Relaxed surfaces of RuC4O4 (Ibam)

Miller indices refer to the conventional cell with roughly a = 7.2 Å, b = 14.4 Å, c = 5.9 Å. A slab's termination, or an adsorbate's site, needn't be the most stable one. Unless it was free, the lattice is the bulk crystal's, which may come from another functional.

A (110) slab (16 C, 16 O and 4 Ru atoms), relaxed in r2SCAN+rVV10:
36
Lattice="5.7262 0 0 2.8631 7.764 0 0 0 26.6646" pbc="T T F"
O 5.726 0.117 7.166
O 2.863 2.222 7.976
O 5.726 5.63 8.154
C 5.726 0.116 8.308
C 2.863 1.444 8.812
C 5.726 6.466 8.931
Ru 2.863 0.135 10.238
Ru 5.726 0.101 10.246
O 5.726 3.184 10.24
O 2.863 4.787 10.189
C 2.863 5.929 10.217
C 5.726 2.041 10.254
C 2.863 1.591 11.508
C 5.726 6.59 11.671
C 5.726 0.051 12.178
O 2.863 2.475 12.233
O 5.726 5.817 12.511
O 0 -0.001 13.319
O 5.726 2.95 13.345
O 2.863 4.897 14.154
O 2.863 0.475 14.432
C 5.726 2.899 14.487
C 2.863 4.124 14.994
C 2.863 1.359 15.157
C 5.726 0.909 16.411
Ru 2.863 2.815 16.426
Ru 5.726 2.849 16.419
C 5.726 4.784 16.448
O 2.863 7.53 16.424
O 5.726 5.927 16.476
C 2.863 4.248 17.733
C 2.863 1.505 17.852
C 5.726 2.834 18.357
O 2.863 5.084 18.511
O 2.863 0.728 18.689
O 5.726 2.833 19.499
